Relaxed point defects in Bi3InSe6 (R3m)

Each is one defect in a periodic cell, named by the atoms that it adds and removes. Nearby atoms may have rearranged, and its site needn't be the most stable one. Unless it was free, the lattice is the bulk crystal's, which may come from another functional.

One Se vacancy (Bi21In7Se41, charge +2), relaxed in r2SCAN+rVV10:
69
Lattice="-8.1896 -7.0924 0 2.0474 -10.6386 0 0 -2.3641 19.3583" pbc="T T T"
Se -6.156 -13.028 1.527
Se -2.056 -12.995 1.508
Se -4.11 -9.455 1.527
Se 0.006 -9.43 1.524
Se -6.184 -5.892 1.523
Se -2.065 -5.9 1.51
Se -0.017 -2.361 1.506
Se -4.026 -11.858 4.348
Se 0.057 -11.77 4.324
Se -6.166 -8.303 4.346
Se 0.05 -4.783 4.319
Se -4.128 -4.725 4.319
Se -2.035 -8.226 4.359
Bi -2.025 -3.548 5.761
Bi -6.09 -10.685 5.89
Bi -2.017 -10.578 5.898
Bi -4.146 -7.104 5.902
Bi -6.117 -17.86 6.041
Bi -3.974 -14.119 6.033
Bi -0.102 -7.031 6.059
Se -2.105 -13.097 7.749
Se -0.009 -2.273 7.746
Se -1.945 -5.921 7.757
Se -4.052 -16.568 7.935
Se -6.133 -12.977 7.915
Se -4.086 -9.462 7.89
Se -0.013 -9.477 7.913
Bi -6.137 -15.369 9.84
Bi -4.114 -11.808 9.86
Bi -6.1 -8.267 9.858
Bi -2.049 -8.307 9.86
Bi -2.074 -15.378 9.965
Bi 0.024 -11.798 9.955
Bi 0.026 -4.762 9.974
Se -6.156 -17.731 11.451
Se -4.108 -14.194 11.454
Se -6.117 -10.653 11.464
Se -2.046 -10.622 11.454
Se -4.111 -7.114 11.464
Se -0.002 -7.098 11.462
Se -2.044 -3.55 11.494
Se -4.107 -16.542 14.28
Se -6.145 -12.993 14.279
Se -2.059 -12.993 14.267
Se -4.108 -9.45 14.28
Se -0.014 -9.447 14.281
Se -2.065 -5.906 14.282
Se -0.005 -2.36 14.286
In -6.154 -15.355 15.559
In -2.059 -15.351 15.564
In -4.098 -11.81 15.566
In -0.013 -11.816 15.557
In -6.15 -8.265 15.568
In -2.062 -8.269 15.569
In -0.012 -4.726 15.564
Se -6.139 -17.726 17.318
Se -4.082 -14.178 17.323
Se -0.004 -14.182 17.321
Se -6.137 -10.649 17.33
Se -2.052 -10.633 17.325
Se -4.091 -7.095 17.325
Se 0.007 -7.083 17.318
Bi -4.105 -16.551 19.291
Bi -6.152 -13.009 19.308
Bi -2.054 -13.002 19.304
Bi 2.034 -13.001 19.29
Bi -4.11 -9.457 19.308
Bi -0.01 -9.455 19.294
Bi -2.059 -5.911 19.287

One Se vacancy (Bi21In7Se41, charge +1, atomic moments summing to 0.6 μB), relaxed in r2SCAN+rVV10:
69
Lattice="-8.1896 -7.0924 0 2.0474 -10.6386 0 0 -2.3641 19.3583" pbc="T T T"
Se -6.162 -13.024 1.528
Se -2.062 -12.995 1.513
Se -4.114 -9.455 1.527
Se 0 -9.433 1.525
Se -6.187 -5.891 1.526
Se -2.068 -5.9 1.516
Se -0.02 -2.36 1.511
Se -4.066 -11.859 4.367
Se 0.057 -11.783 4.351
Se -6.152 -8.264 4.365
Se -2 -8.256 4.375
Se 0.049 -4.783 4.351
Se -4.122 -4.718 4.351
Bi -2.019 -3.551 5.847
Bi -6.121 -10.645 5.911
Bi -2.026 -10.621 5.921
Bi -4.094 -7.096 5.921
Bi -6.123 -17.724 5.998
Bi -4.072 -14.18 5.995
Bi 0.038 -7.119 6.008
Se -2.118 -13.093 7.778
Se -1.939 -5.948 7.798
Se -0.019 -2.257 7.787
Se -4.056 -16.564 7.926
Se -6.131 -12.985 7.911
Se -4.081 -9.459 7.894
Se -0.012 -9.481 7.914
Bi -6.126 -15.369 9.837
Bi -6.126 -8.276 9.849
Bi -4.1 -11.815 9.858
Bi -0.009 -11.817 9.917
Bi -2.045 -8.283 9.853
Bi -4.084 -4.751 9.891
Bi 0.027 -4.728 9.888
Se -6.169 -17.738 11.427
Se -4.085 -14.198 11.427
Se -6.132 -10.652 11.442
Se -2.059 -10.627 11.448
Se -4.11 -7.109 11.439
Se 0.006 -7.074 11.428
Se -2.039 -3.562 11.459
Se -4.106 -16.54 14.285
Se -6.144 -12.993 14.285
Se -2.054 -12.994 14.275
Se -4.108 -9.45 14.288
Se -0.013 -9.448 14.285
Se -2.063 -5.906 14.289
Se -0.005 -2.359 14.289
In -6.152 -15.356 15.56
In -2.058 -15.351 15.565
In -4.097 -11.812 15.566
In -0.01 -11.815 15.56
In -6.15 -8.264 15.565
In -2.06 -8.269 15.567
In -0.01 -4.726 15.562
Se -6.144 -17.725 17.323
Se -4.087 -14.178 17.33
Se -0.007 -14.182 17.325
Se -6.141 -10.646 17.333
Se -2.058 -10.632 17.331
Se -4.096 -7.096 17.331
Se 0.002 -7.084 17.322
Bi -4.108 -16.551 19.297
Bi -6.154 -13.008 19.312
Bi -2.057 -13.004 19.309
Bi 2.033 -13.001 19.296
Bi -4.111 -9.456 19.312
Bi -0.012 -9.455 19.3
Bi -2.06 -5.911 19.296

One Bi vacancy (Bi20In7Se42, charge -3), relaxed in r2SCAN+rVV10:
69
Lattice="-8.1896 -7.0924 0 2.0474 -10.6386 0 0 -2.3641 19.3583" pbc="T T T"
Bi -4.11 -14.27 0
Bi -1.986 -10.598 0.006
Bi 0.009 -7.225 0.002
Bi -4.211 -7.035 0.01
Bi -1.952 -3.478 0.015
Se -6.143 -13.027 1.525
Se -2.032 -12.96 1.535
Se -4.156 -9.45 1.549
Se -0.02 -9.474 1.516
Se -6.147 -5.88 1.515
Se -2.059 -5.922 1.496
Se -0.001 -2.349 1.52
Se -6.121 -15.375 4.313
Se -4.075 -11.829 4.324
Se 0.022 -11.819 4.318
Se -6.132 -8.275 4.314
Se -2.031 -8.281 4.308
Se -4.067 -4.728 4.317
Se 0.018 -4.74 4.315
Bi -6.135 -17.729 5.909
Bi -4.084 -14.191 5.903
Bi -6.141 -10.638 5.901
Bi -2.036 -10.634 5.905
Bi -4.083 -7.097 5.897
Bi 0.009 -7.091 5.896
Bi -2.041 -3.546 5.9
Se -4.087 -16.551 7.873
Se -6.135 -13.006 7.862
Se -2.039 -13.004 7.864
Se -4.095 -9.459 7.86
Se 0.007 -9.463 7.868
Se -2.041 -5.911 7.863
Se 0.013 -2.368 7.87
Bi -6.138 -15.369 9.837
Bi -2.041 -15.37 9.835
Bi -4.093 -11.824 9.835
Bi 0.005 -11.82 9.836
Bi -6.14 -8.279 9.834
Bi -2.047 -8.278 9.833
Bi 0.001 -4.732 9.839
Se -6.148 -17.73 11.424
Se -4.102 -14.183 11.418
Se -6.149 -10.643 11.422
Se -2.056 -10.637 11.414
Se -4.1 -7.095 11.413
Se -0.012 -7.099 11.414
Se -2.053 -3.544 11.424
Se -4.023 -16.538 14.283
Se -6.18 -13.067 14.269
Se -2.089 -12.936 14.275
Se -4.101 -9.462 14.296
Se 0 -9.444 14.28
Se -2.064 -5.914 14.291
Se -0.012 -2.36 14.331
In -6.092 -15.432 15.642
In -2.012 -15.272 15.648
In -4.194 -11.835 15.64
In -0.027 -11.802 15.631
In -6.131 -8.251 15.638
In -2.048 -8.275 15.6
In -0.003 -4.752 15.634
Se -6.113 -17.681 17.3
Se -4.097 -14.17 17.301
Se -0.056 -14.202 17.303
Se -6.122 -10.687 17.301
Se -2 -10.621 17.334
Se -4.107 -7.144 17.34
Se -0.019 -7.058 17.33
Bi -6.231 -12.932 19.356

One Bi vacancy (Bi20In7Se42, charge -2, atomic moments summing to 0.7 μB), relaxed in r2SCAN+rVV10:
69
Lattice="-8.1896 -7.0924 0 2.0474 -10.6386 0 0 -2.3641 19.3583" pbc="T T T"
Bi -6.218 -10.573 -0.001
Bi -1.937 -3.489 0.002
Se -6.139 -13.038 1.528
Se -2.022 -12.968 1.516
Se -4.148 -9.457 1.548
Se 0.01 -9.505 1.472
Se -6.142 -5.882 1.482
Se -2.046 -5.933 1.493
Se 0.013 -2.358 1.51
Se -6.126 -15.376 4.314
Se -4.078 -11.826 4.326
Se 0.023 -11.819 4.323
Se -6.133 -8.27 4.319
Se -2.041 -8.276 4.323
Se -4.065 -4.723 4.325
Se 0.015 -4.738 4.322
Bi -6.137 -17.73 5.912
Bi -4.087 -14.188 5.905
Bi -6.141 -10.636 5.906
Bi -2.037 -10.632 5.91
Bi -4.088 -7.093 5.908
Bi 0.008 -7.09 5.9
Bi -2.043 -3.547 5.909
Se -4.09 -16.548 7.874
Se -6.14 -13.004 7.862
Se -2.046 -13.003 7.865
Se -4.095 -9.457 7.861
Se 0.001 -9.461 7.867
Se -2.042 -5.91 7.864
Se 0.011 -2.362 7.873
Bi -6.144 -15.368 9.834
Bi -2.045 -15.368 9.835
Bi -4.098 -11.822 9.837
Bi 0 -11.818 9.837
Bi -6.144 -8.277 9.838
Bi -2.051 -8.276 9.835
Bi -0.003 -4.729 9.84
Se -6.153 -17.729 11.422
Se -4.108 -14.184 11.412
Se -6.155 -10.64 11.424
Se -2.062 -10.635 11.413
Se -4.103 -7.091 11.413
Se -0.016 -7.095 11.41
Se -2.057 -3.54 11.423
Se -4.021 -16.534 14.298
Se -6.181 -13.068 14.271
Se -2.095 -12.933 14.286
Se -4.102 -9.454 14.302
Se -0.008 -9.445 14.282
Se -2.057 -5.908 14.303
Se -0.012 -2.358 14.358
In -6.101 -15.433 15.628
In -2.006 -15.269 15.64
In -4.204 -11.828 15.627
In -0.033 -11.798 15.628
In -2.049 -8.272 15.592
In -6.125 -8.248 15.64
In 0.006 -4.756 15.632
Se -6.115 -17.667 17.304
Se -4.1 -14.163 17.3
Se -0.076 -14.203 17.321
Se -6.116 -10.699 17.31
Se -1.987 -10.618 17.338
Se -0.009 -7.055 17.342
Se -4.114 -7.147 17.356
Bi -4.109 -16.635 19.338
Bi -1.984 -12.975 19.344
Bi 0.02 -9.594 19.353
Bi -4.193 -9.408 19.355

One In vacancy (Bi21In6Se42, charge -3), relaxed in r2SCAN+rVV10:
69
Lattice="-8.1896 -7.0924 0 2.0474 -10.6386 0 0 -2.3641 19.3583" pbc="T T T"
Se -6.146 -13.008 1.464
Se -2.12 -12.983 1.492
Se -4.13 -9.451 1.476
Se 0.057 -9.409 1.499
Se -6.107 -5.882 1.477
Se -2.037 -5.947 1.475
Se 0.001 -2.437 1.508
Se -6.108 -15.367 4.375
Se -4.078 -11.822 4.381
Se 0.018 -11.826 4.373
Se -6.121 -8.277 4.379
Se -2.027 -8.282 4.376
Se -4.064 -4.73 4.378
Se 0.024 -4.74 4.38
Bi -6.133 -17.728 5.969
Bi -4.082 -14.191 5.974
Bi -6.128 -10.639 5.972
Bi -2.039 -10.637 5.971
Bi -4.08 -7.095 5.97
Bi 0.018 -7.092 5.971
Bi -2.033 -3.546 5.968
Se -4.089 -16.547 7.908
Se -6.138 -13.01 7.909
Se -2.034 -13.006 7.918
Se -4.086 -9.456 7.912
Se 0.013 -9.462 7.915
Se -2.031 -5.917 7.914
Se 0.009 -2.357 7.92
Bi -6.135 -15.37 9.906
Bi -2.048 -15.378 9.894
Bi -4.074 -11.815 9.915
Bi 0.001 -11.813 9.898
Bi -6.135 -8.292 9.918
Bi -2.049 -8.271 9.922
Bi 0.02 -4.734 9.899
Se -6.15 -17.731 11.479
Se -4.092 -14.186 11.478
Se -6.144 -10.649 11.498
Se -2.048 -10.635 11.505
Se -4.102 -7.089 11.495
Se 0 -7.089 11.488
Se -2.053 -3.55 11.454
Se -6.17 -12.997 14.223
Se -0.05 -9.426 14.2
Se -4.149 -16.515 14.254
Se -2.043 -13.019 14.294
Se -4.136 -9.452 14.305
Se -2.055 -5.871 14.285
Se -0.057 -2.365 14.288
In -2.154 -15.419 15.494
In -4.188 -11.881 15.46
In -0.015 -11.678 15.487
In -2.004 -8.291 15.47
In -6.195 -8.165 15.46
In 0.071 -4.77 15.518
Se -6.143 -17.856 17.344
Se -6.13 -10.648 17.313
Se -2.027 -10.638 17.302
Se -4.078 -7.101 17.302
Se 0.026 -14.2 17.351
Se -3.987 -14.133 17.366
Se -0.061 -7.042 17.358
Bi -4.083 -16.526 19.235
Bi -6.175 -13.009 19.227
Bi -2.081 -13.048 19.217
Bi 2.028 -12.968 19.225
Bi 0.015 -9.484 19.229
Bi -1.986 -5.926 19.198
Bi -4.087 -9.462 19.27

One In vacancy (Bi21In6Se42, charge -2, atomic moments summing to 0.6 μB), relaxed in r2SCAN+rVV10:
69
Lattice="-8.1896 -7.0924 0 2.0474 -10.6386 0 0 -2.3641 19.3583" pbc="T T T"
Se -6.146 -13.007 1.46
Se -2.113 -12.985 1.483
Se -4.133 -9.458 1.471
Se 0.052 -9.418 1.483
Se -6.113 -5.887 1.471
Se -2.034 -5.946 1.459
Se 0.005 -2.434 1.482
Se -6.112 -15.368 4.388
Se -4.075 -11.82 4.391
Se 0.018 -11.824 4.38
Se -6.119 -8.278 4.389
Se -2.023 -8.279 4.387
Se -4.068 -4.732 4.387
Se 0.025 -4.741 4.389
Bi -6.132 -17.73 5.974
Bi -4.082 -14.185 5.98
Bi -6.128 -10.639 5.981
Bi -2.035 -10.637 5.98
Bi -4.08 -7.095 5.977
Bi 0.016 -7.093 5.982
Bi -2.032 -3.546 5.972
Se -4.089 -16.55 7.922
Se -6.13 -13.006 7.925
Se -2.033 -13.004 7.924
Se -4.094 -9.458 7.926
Se 0.012 -9.458 7.926
Se -2.038 -5.915 7.922
Se 0.005 -2.361 7.929
Bi -6.138 -15.371 9.909
Bi -2.047 -15.372 9.891
Bi -4.074 -11.825 9.916
Bi 0.003 -11.816 9.899
Bi -6.141 -8.284 9.912
Bi -2.051 -8.273 9.918
Bi 0.008 -4.734 9.891
Se -6.151 -17.731 11.483
Se -4.094 -14.19 11.48
Se -6.15 -10.651 11.484
Se -2.045 -10.627 11.504
Se -4.111 -7.084 11.492
Se -0.008 -7.09 11.481
Se -2.055 -3.548 11.456
Se -4.115 -16.506 14.224
Se -6.149 -13.004 14.234
Se -0.051 -9.405 14.204
Se -2.036 -12.994 14.28
Se -4.162 -9.467 14.294
Se -2.056 -5.878 14.28
Se -0.044 -2.373 14.277
In -2.121 -15.388 15.51
In -4.147 -11.875 15.522
In 0 -11.686 15.493
In -2.035 -8.29 15.488
In -6.199 -8.174 15.479
In 0.046 -4.769 15.544
Se -6.139 -17.847 17.315
Se 0.022 -14.199 17.337
Se -3.991 -14.143 17.336
Se -6.133 -10.657 17.303
Se -2.026 -10.63 17.292
Se -4.081 -7.105 17.283
Se -0.059 -7.045 17.326
Bi -4.089 -16.535 19.24
Bi -6.17 -13.015 19.217
Bi -2.086 -13.049 19.217
Bi 2.032 -12.97 19.218
Bi 0.019 -9.484 19.226
Bi -1.995 -5.925 19.188
Bi -4.09 -9.469 19.268

One interstitial Se atom (Bi21In7Se43, charge -2), relaxed in r2SCAN+rVV10:
71
Lattice="-8.1896 -7.0924 0 2.0474 -10.6386 0 0 -2.3641 19.3583" pbc="T T T"
Bi -4.079 -14.177 0.092
Bi -6.122 -10.533 0.135
Bi 1.962 -10.686 0.154
Bi -2.079 -10.615 0.184
Bi -4.06 -7.06 0.176
Bi 0.028 -7.134 0.162
Bi -1.942 -3.604 0.157
Se -6.105 -13.027 1.646
Se -2.084 -13.021 1.655
Se -6.125 -5.861 1.659
Se -4.092 -9.507 1.802
Se 0.046 -9.394 1.799
Se -2.105 -5.904 1.794
Se 0.025 -2.366 1.847
Se -6.127 -15.378 4.296
Se -4.086 -11.836 4.297
Se 0.006 -11.837 4.283
Se -6.113 -8.276 4.288
Se -2.037 -8.279 4.302
Se -4.093 -4.71 4.3
Se 0.01 -4.748 4.302
Bi -6.139 -17.737 5.861
Bi -4.104 -14.184 5.878
Bi -6.141 -10.637 5.865
Bi -2.042 -10.648 5.859
Bi -4.093 -7.089 5.873
Bi 0.005 -7.099 5.879
Bi -2.056 -3.55 5.872
Se -4.109 -16.557 7.815
Se -6.172 -12.996 7.838
Se -2.091 -13.029 7.794
Se 0.034 -9.498 7.792
Se -4.088 -9.407 7.784
Se -2.025 -5.899 7.832
Se 0.007 -2.388 7.828
Bi -6.156 -15.358 9.733
Bi -0.07 -11.868 9.74
Bi -4.112 -11.753 9.736
Bi -6.158 -8.286 9.722
Bi -1.993 -8.303 9.744
Bi -4.094 -4.74 9.729
Bi -0.012 -4.729 9.812
Se -6.263 -17.792 11.244
Se -4.108 -14.064 11.246
Se -2.07 -10.643 11.348
Se -4.012 -7.158 11.251
Se -6.154 -10.605 11.364
Se 0.011 -7.11 11.371
Se -2.107 -3.564 11.366
Se -4.13 -16.527 13.056
Se -6.135 -12.882 14.391
Se -2.109 -12.886 14.404
Se -0.08 -9.555 14.408
Se -3.982 -9.453 14.418
Se -1.97 -5.939 14.379
Se -0.098 -2.411 14.381
In -6.156 -8.045 14.737
In -5.986 -15.457 14.804
In -2.254 -15.462 14.759
In -0.007 -11.892 15.907
In -4.151 -11.772 15.915
In -1.988 -8.212 15.888
In 0.004 -4.719 15.936
Se -4.095 -16.56 16.337
Se 0.029 -14.239 17.549
Se -2.049 -10.656 17.5
Se -6.189 -10.625 17.539
Se 0.062 -7.07 17.509
Se -6.438 -17.921 17.708
Se -4.049 -13.834 17.722
Se -3.78 -7.26 17.724

One interstitial Se atom (Bi21In7Se43, charge -1, atomic moments summing to 0.7 μB), loosely relaxed in r2SCAN+rVV10:
71
Lattice="-8.1896 -7.0924 0 2.0474 -10.6386 0 0 -2.3641 19.3583" pbc="T T T"
Bi -4.088 -14.191 0.115
Bi 1.971 -10.677 0.122
Bi 0.032 -7.136 0.145
Bi -1.981 -3.605 0.142
Bi -2.087 -10.638 0.171
Bi -6.133 -10.547 0.158
Bi -4.067 -7.056 0.172
Se -6.119 -13.04 1.669
Se -2.095 -13.029 1.669
Se -6.138 -5.867 1.67
Se -4.095 -9.496 1.797
Se 0.037 -9.419 1.766
Se -2.092 -5.908 1.775
Se -0.006 -2.359 1.828
Se -6.127 -15.377 4.304
Se -4.097 -11.838 4.304
Se -0.002 -11.841 4.289
Se -6.126 -8.275 4.293
Se -2.036 -8.281 4.305
Se -4.094 -4.724 4.307
Se 0.009 -4.747 4.304
Bi -6.147 -17.741 5.864
Bi -4.107 -14.188 5.883
Bi -6.147 -10.636 5.872
Bi -2.051 -10.646 5.863
Bi -4.098 -7.087 5.869
Bi 0.006 -7.096 5.878
Bi -2.058 -3.554 5.875
Se -4.115 -16.562 7.812
Se -6.16 -12.994 7.837
Se -2.078 -13.013 7.806
Se 0.009 -9.491 7.802
Se -4.094 -9.438 7.806
Se -2.03 -5.915 7.831
Se -0.012 -2.382 7.829
Bi -6.17 -15.363 9.722
Bi -0.069 -11.855 9.748
Bi -4.109 -11.758 9.748
Bi -6.167 -8.293 9.714
Bi -1.999 -8.31 9.744
Bi -4.092 -4.731 9.706
Bi -0.013 -4.733 9.805
Se -6.232 -17.773 11.272
Se -4.113 -14.127 11.265
Se -4.056 -7.131 11.259
Se -6.159 -10.607 11.365
Se -2.072 -10.641 11.355
Se 0.005 -7.114 11.369
Se -2.108 -3.564 11.361
Se -4.1 -16.53 13.163
Se -6.121 -12.841 14.372
Se -2.078 -12.843 14.389
Se -3.96 -9.478 14.415
Se -0.088 -9.544 14.409
Se -1.918 -5.958 14.363
Se -0.104 -2.415 14.383
In -2.126 -15.392 14.728
In -6.055 -15.387 14.842
In -6.135 -8.131 14.788
In 0.021 -11.864 15.918
In -4.129 -11.799 15.92
In -2.004 -8.216 15.898
In 0.016 -4.715 15.934
Se -4.033 -16.486 16.209
Se 0.016 -14.22 17.516
Se -6.164 -10.651 17.525
Se -2.048 -10.661 17.514
Se 0.04 -7.074 17.494
Se -6.371 -17.879 17.692
Se -4.085 -13.9 17.727
Se -3.835 -7.243 17.709

One interstitial Bi atom (Bi22In7Se42, charge +3), loosely relaxed in r2SCAN+rVV10:
71
Lattice="-8.1896 -7.0924 0 2.0474 -10.6386 0 0 -2.3641 19.3583" pbc="T T T"
Bi -6.129 -17.713 0.149
Bi -4.102 -14.191 0.118
Bi -6.171 -10.645 0.141
Bi -2.059 -10.634 0.116
Bi -4.084 -7.119 0.136
Bi 0.003 -7.096 0.05
Bi -2.041 -3.548 0.118
Se -6.177 -13.018 1.649
Se -0.012 -9.422 1.644
Se -2.029 -5.925 1.643
Se -2.062 -12.999 1.655
Se -4.114 -9.474 1.685
Se -6.126 -5.9 1.688
Se -0.026 -2.341 1.687
Se -6.109 -15.384 4.196
Se -4.1 -11.817 4.219
Se -0.003 -11.822 4.198
Se -6.137 -8.293 4.226
Se -2.026 -8.266 4.189
Se -4.06 -4.732 4.212
Se 0.029 -4.729 4.22
Bi -2.071 -10.613 5.743
Bi 0.041 -7.088 5.743
Bi -6.148 -17.756 5.757
Bi -4.084 -14.19 5.767
Bi -6.139 -10.638 5.839
Bi -4.084 -7.096 5.765
Bi -2.036 -3.538 5.772
Se -4.126 -16.577 7.691
Se -2.045 -12.959 7.703
Se -2.002 -5.935 7.703
Se -6.125 -13.028 7.75
Se -0.01 -9.459 7.782
Se -4.084 -9.446 7.759
Se -0.004 -2.36 7.762
Bi -4.091 -4.734 9.313
Bi 0.104 -4.806 9.649
Bi -6.197 -15.444 9.664
Bi -4.075 -11.693 9.661
Bi -0.034 -11.75 9.685
Bi -6.255 -8.316 9.665
Bi -1.972 -8.276 9.691
Se -2.058 -3.579 11.143
Se -4.096 -14.175 11.154
Se -4.123 -7.073 11.166
Se -6.178 -17.744 11.313
Se -6.153 -10.633 11.29
Se -2.058 -10.611 11.314
Se 0.028 -7.104 11.304
Bi -2.086 -15.34 12.838
Se -6.148 -12.995 14.365
Se -4.094 -9.463 14.371
Se -0.004 -9.451 14.358
Se 0.009 -2.359 14.372
Se -4.055 -16.514 14.611
Se -2.036 -13.04 14.599
Se -2.099 -5.89 14.577
In -6.242 -15.296 15.726
In -4.184 -11.782 15.73
In 0.114 -11.751 15.738
In -6.125 -8.378 15.739
In -2.049 -8.38 15.734
In 0.064 -4.67 15.723
In -2.027 -15.364 16.194
Se -6.095 -17.715 17.425
Se -2.043 -10.674 17.43
Se -0.024 -7.066 17.433
Se -4.144 -14.151 17.525
Se 0.068 -14.154 17.531
Se -6.138 -10.649 17.482
Se -4.085 -7.159 17.532

One interstitial In atom (Bi21In8Se42, charge +3), loosely relaxed in r2SCAN+rVV10:
71
Lattice="-8.1896 -7.0924 0 2.0474 -10.6386 0 0 -2.3641 19.3583" pbc="T T T"
Bi -4.097 -14.192 0.135
Bi -2.052 -10.634 0.141
Bi 0 -7.093 0.069
Bi -2.034 -3.544 0.147
Bi -6.116 -17.718 0.163
Bi -6.163 -10.637 0.156
Bi -4.089 -7.123 0.161
Se -6.183 -13.022 1.668
Se -2.057 -12.996 1.685
Se -4.126 -9.484 1.711
Se 0.006 -9.411 1.664
Se -6.104 -5.912 1.71
Se -2.017 -5.934 1.671
Se -0.018 -2.324 1.714
Se -6.129 -15.375 4.333
Se -0.014 -11.815 4.334
Se -2.038 -8.268 4.327
Se -4.072 -4.726 4.338
Se 0.025 -4.719 4.349
Se -4.107 -11.81 4.355
Se -6.15 -8.286 4.365
Bi -6.164 -17.746 5.903
Bi -4.101 -14.183 5.898
Bi -2.078 -10.614 5.89
Bi -4.096 -7.092 5.898
Bi 0.023 -7.075 5.885
Bi -2.043 -3.535 5.903
Bi -6.151 -10.635 5.985
Se -4.143 -16.577 7.84
Se -2.053 -12.958 7.843
Se -2.017 -5.924 7.849
Se -6.148 -13.016 7.904
Se -4.094 -9.447 7.91
Se -0.016 -2.353 7.914
Se -0.01 -9.445 7.951
Bi -4.118 -4.73 9.473
Bi -6.181 -15.434 9.833
Bi -0.065 -11.757 9.836
Bi -4.083 -11.724 9.808
Bi -6.256 -8.308 9.812
Bi -1.998 -8.253 9.842
Bi 0.059 -4.803 9.81
Se -4.139 -7.005 11.349
Se -2.131 -3.597 11.333
Se -6.194 -17.756 11.446
Se -4.04 -14.201 11.352
Se -6.161 -10.642 11.417
Se -2.082 -10.592 11.449
Se 0.017 -7.104 11.449
In -2.069 -15.352 12.912
Se -6.141 -13.001 14.389
Se -4.084 -9.469 14.39
Se 0.011 -9.457 14.361
Se 0.023 -2.362 14.398
Se -3.981 -16.472 14.569
Se -2.032 -13.13 14.563
Se -2.149 -5.854 14.551
In -6.213 -15.314 15.722
In -4.153 -11.805 15.732
In 0.096 -11.771 15.723
In -2.034 -8.363 15.72
In -6.106 -8.345 15.737
In 0.055 -4.684 15.729
In -2.02 -15.371 16.211
Se -6.06 -17.7 17.396
Se -2.016 -10.707 17.397
Se -0.045 -7.065 17.408
Se -6.127 -10.648 17.49
Se -4.135 -14.152 17.557
Se 0.076 -14.157 17.562
Se -4.071 -7.161 17.558

One interstitial In atom (Bi21In8Se42, charge +1), loosely relaxed in r2SCAN+rVV10:
71
Lattice="-8.1896 -7.0924 0 2.0474 -10.6386 0 0 -2.3641 19.3583" pbc="T T T"
Bi -6.132 -17.708 0.123
Bi -4.098 -14.192 0.117
Bi -6.16 -10.644 0.129
Bi -2.059 -10.632 0.099
Bi -4.069 -7.115 0.112
Bi -0.004 -7.09 0.068
Bi -2.045 -3.554 0.104
Se -0.026 -9.445 1.643
Se -6.166 -13.002 1.657
Se -2.054 -13 1.654
Se -4.084 -9.462 1.681
Se -6.148 -5.906 1.681
Se -2.061 -5.925 1.659
Se -0.022 -2.347 1.668
Se -6.108 -15.389 4.197
Se -4.093 -11.817 4.214
Se 0.013 -11.828 4.209
Se -6.137 -8.285 4.222
Se -2.032 -8.262 4.19
Se -4.071 -4.73 4.217
Se 0.007 -4.73 4.213
Bi -6.152 -17.746 5.78
Bi -4.093 -14.18 5.784
Bi -6.139 -10.641 5.813
Bi -2.054 -10.606 5.756
Bi -4.094 -7.096 5.779
Bi 0.037 -7.1 5.76
Bi -2.037 -3.544 5.788
Se -4.114 -16.562 7.703
Se -6.131 -13.023 7.722
Se -2.044 -12.971 7.713
Se -4.099 -9.457 7.726
Se -0.021 -9.452 7.727
Se -2.011 -5.934 7.718
Se 0.004 -2.365 7.745
Bi -4.093 -4.729 9.4
Bi -6.208 -15.395 9.668
Bi -4.096 -11.751 9.675
Bi 0.007 -11.76 9.686
Bi -6.194 -8.295 9.685
Bi -2.026 -8.303 9.699
Bi 0.074 -4.763 9.666
Se -4.115 -14.194 11.16
Se -4.113 -7.069 11.195
Se -2.057 -3.559 11.157
Se -6.151 -17.722 11.31
Se -2.06 -10.655 11.309
Se -6.147 -10.625 11.293
Se -0.017 -7.099 11.297
In -2.071 -15.291 12.838
Se -6.146 -13.005 14.369
Se -4.078 -9.457 14.395
Se 0.017 -9.443 14.377
Se 0.007 -2.368 14.401
Se -2.089 -5.912 14.53
Se -4.046 -16.537 14.552
Se -2.036 -13.016 14.563
In -6.178 -15.324 15.716
In -4.162 -11.791 15.716
In 0.075 -11.764 15.733
In -6.123 -8.341 15.734
In -2.026 -8.339 15.737
In 0.037 -4.707 15.711
In -2.028 -15.373 16.094
Se -6.145 -17.729 17.46
Se -4.141 -14.172 17.52
Se 0.054 -14.197 17.53
Se -6.144 -10.646 17.468
Se -2.046 -10.634 17.488
Se -4.092 -7.146 17.54
Se 0.017 -7.079 17.477
